Relaxed surfaces of CuPtBe2 (Fm-3m)

Miller indices refer to the conventional cell with roughly a = 5.5 Å. A slab's termination, or an adsorbate's site, needn't be the most stable one. Unless it was free, the lattice is the bulk crystal's, which may come from another functional.

A (110) slab (14 Be, 7 Cu and 7 Pt atoms), relaxed in r2SCAN:
28
Lattice="3.9107 0 0 0 5.5305 0 0 0 25.952" pbc="T T F"
Be 1.955 1.482 7.126
Be 1.955 4.048 7.126
Cu 0 0 7.181
Pt 0 2.765 7.214
Pt 1.955 0 9.043
Be 0 1.401 9.07
Be 0 4.13 9.07
Cu 1.955 2.765 9.15
Cu 0 0 10.991
Be 1.955 1.358 11.016
Pt 0 2.765 11.045
Be 1.955 4.173 11.016
Pt 1.955 0 12.976
Be 0 1.348 12.976
Cu 1.955 2.765 12.976
Be 0 4.183 12.976
Be 1.955 1.358 14.936
Pt 0 2.765 14.907
Be 1.955 4.173 14.936
Cu 0 0 14.961
Cu 1.955 2.765 16.802
Pt 1.955 0 16.909
Be 0 1.401 16.882
Be 0 4.13 16.882
Pt 0 2.765 18.738
Cu 0 0 18.771
Be 1.955 1.482 18.826
Be 1.955 4.048 18.826

A (111) slab (20 Be, 10 Cu and 10 Pt atoms), relaxed in r2SCAN:
40
Lattice="3.9107 0 0 0 6.7735 0 0 0 30.1852" pbc="T T F"
Cu 0 6.721 7.431
Be 1.955 5.511 7.997
Be 0 2.266 8.082
Pt 1.955 1.067 8.705
Pt 0 4.517 8.809
Be 1.955 3.316 9.026
Be 0 0.041 9.626
Cu 0 2.285 10.343
Cu 1.955 5.599 10.367
Be 1.955 1.11 11.058
Be 0 4.516 11.152
Pt 1.955 3.371 11.861
Pt 0 6.77 11.922
Be 0 2.266 12.716
Be 1.955 5.626 12.72
Cu 1.955 1.126 13.463
Cu 0 4.514 13.489
Be 0 0.002 14.325
Be 1.955 3.38 14.251
Pt 0 2.258 15.093
Pt 1.955 5.645 15.093
Be 1.955 1.135 15.934
Be 0 4.514 15.86
Cu 0 0.002 16.696
Cu 1.955 3.39 16.722
Be 0 2.25 17.469
Be 1.955 5.663 17.465
Pt 1.955 1.144 18.324
Pt 0 4.519 18.263
Be 0 6.773 19.034
Be 1.955 3.405 19.127
Cu 0 2.23 19.842
Cu 1.955 5.69 19.818
Be 0 4.475 20.559
Be 1.955 1.199 21.16
Pt 0 6.772 21.376
Pt 1.955 3.449 21.48
Be 0 2.25 22.103
Be 1.955 5.778 22.188
Cu 0 4.568 22.754

A (331) slab (36 Be, 18 Cu and 18 Pt atoms), relaxed in r2SCAN:
72
Lattice="7.8213 0 0 1.9553 8.5231 0 0 0 25.6391" pbc="T T F"
Cu 1.945 8.339 7.39
Be 3.942 7.056 7.626
Be 7.771 7.058 7.615
Pt 1.944 5.789 7.86
Pt 5.861 5.723 7.966
Be 3.881 4.54 8.06
Be 7.835 4.508 8.073
Cu 5.848 3.126 8.447
Cu 1.962 3.169 8.45
Be 3.904 1.728 8.741
Be 7.817 1.843 8.651
Be 5.861 7.848 8.812
Pt 1.922 0.496 8.987
Pt 5.888 0.483 9.004
Be 1.958 7.549 9.416
Cu 3.954 6.31 9.77
Cu 7.773 6.318 9.752
Be 1.934 4.948 9.972
Be 5.878 4.91 10.056
Pt 3.908 3.591 10.285
Pt 7.816 3.577 10.309
Be 1.983 2.238 10.606
Be 5.834 2.235 10.608
Cu 3.91 0.847 10.901
Cu 7.818 0.926 10.92
Be 3.886 8.13 11.193
Be 7.841 8.104 11.223
Pt 1.961 6.728 11.576
Pt 5.857 6.761 11.572
Be 3.921 5.351 11.92
Be 7.809 5.391 11.867
Cu 1.947 4.038 12.18
Cu 5.872 4.012 12.208
Be 3.902 2.666 12.47
Be 7.831 2.678 12.513
Pt 1.955 1.347 12.819
Pt 5.866 1.344 12.82
Be 7.812 0.013 13.126
Be 3.92 0.025 13.169
Cu 3.905 7.203 13.431
Cu 7.83 7.177 13.459
Be 5.856 5.863 13.719
Be 1.967 5.823 13.772
Pt 3.92 4.454 14.067
Pt 7.816 4.486 14.063
Be 1.936 3.111 14.416
Be 5.891 3.084 14.446
Cu 3.911 1.845 14.738
Cu 7.825 1.766 14.719
Be 1.987 0.456 15.031
Be 5.839 0.453 15.033
Pt 1.961 7.637 15.33
Pt 5.868 7.624 15.354
Be 3.899 6.305 15.583
Be 7.842 6.267 15.667
Cu 2.004 4.896 15.887
Cu 5.823 4.905 15.869
Be 7.819 3.666 16.223
Pt 1.933 2.209 16.635
Pt 5.899 2.196 16.652
Be 3.916 3.367 16.827
Be 3.917 0.963 16.898
Be 7.826 0.849 16.988
Cu 7.815 8.046 17.189
Cu 3.928 8.088 17.192
Be 1.941 6.706 17.566
Be 5.896 6.674 17.579
Pt 3.916 5.491 17.673
Pt 7.832 5.426 17.779
Be 2.006 4.157 18.024
Be 5.835 4.158 18.013
Cu 7.832 2.876 18.249

A (100) slab (24 Be, 12 Cu and 12 Pt atoms), relaxed in r2SCAN:
48
Lattice="5.5305 0 0 0 5.5305 0 0 0 30.8115" pbc="T T F"
Be 4.148 1.383 7.476
Be 4.148 4.148 7.476
Cu 2.648 0 8.498
Pt 5.528 0 8.497
Cu 0.117 2.765 8.498
Pt 2.768 2.765 8.497
Be 4.148 1.383 9.823
Be 4.148 4.148 9.823
Be 1.383 1.383 9.909
Be 1.383 4.148 9.909
Pt 2.784 0 11.267
Cu 5.522 0 11.271
Cu 2.774 2.765 11.271
Pt 5.512 2.765 11.267
Be 1.383 1.383 12.635
Be 1.383 4.148 12.635
Be 4.148 1.383 12.659
Be 4.148 4.148 12.659
Pt 0.007 0 14.024
Cu 2.762 0 14.025
Cu 0.003 2.765 14.025
Pt 2.759 2.765 14.024
Be 1.383 1.383 15.413
Be 4.148 1.383 15.399
Be 1.383 4.148 15.413
Be 4.148 4.148 15.399
Pt 2.772 0 16.788
Cu 5.528 0 16.786
Cu 2.768 2.765 16.786
Pt 5.524 2.765 16.788
Be 1.383 1.383 18.152
Be 4.148 1.383 18.177
Be 1.383 4.148 18.152
Be 4.148 4.148 18.177
Pt 0.018 0 19.544
Cu 2.757 0 19.541
Cu 0.008 2.765 19.541
Pt 2.747 2.765 19.544
Be 4.148 1.383 20.902
Be 4.148 4.148 20.902
Be 1.383 1.383 20.989
Be 1.383 4.148 20.989
Pt 2.763 0 22.314
Cu 5.414 0 22.313
Pt 0.002 2.765 22.314
Cu 2.882 2.765 22.313
Be 1.383 1.383 23.335
Be 1.383 4.148 23.335
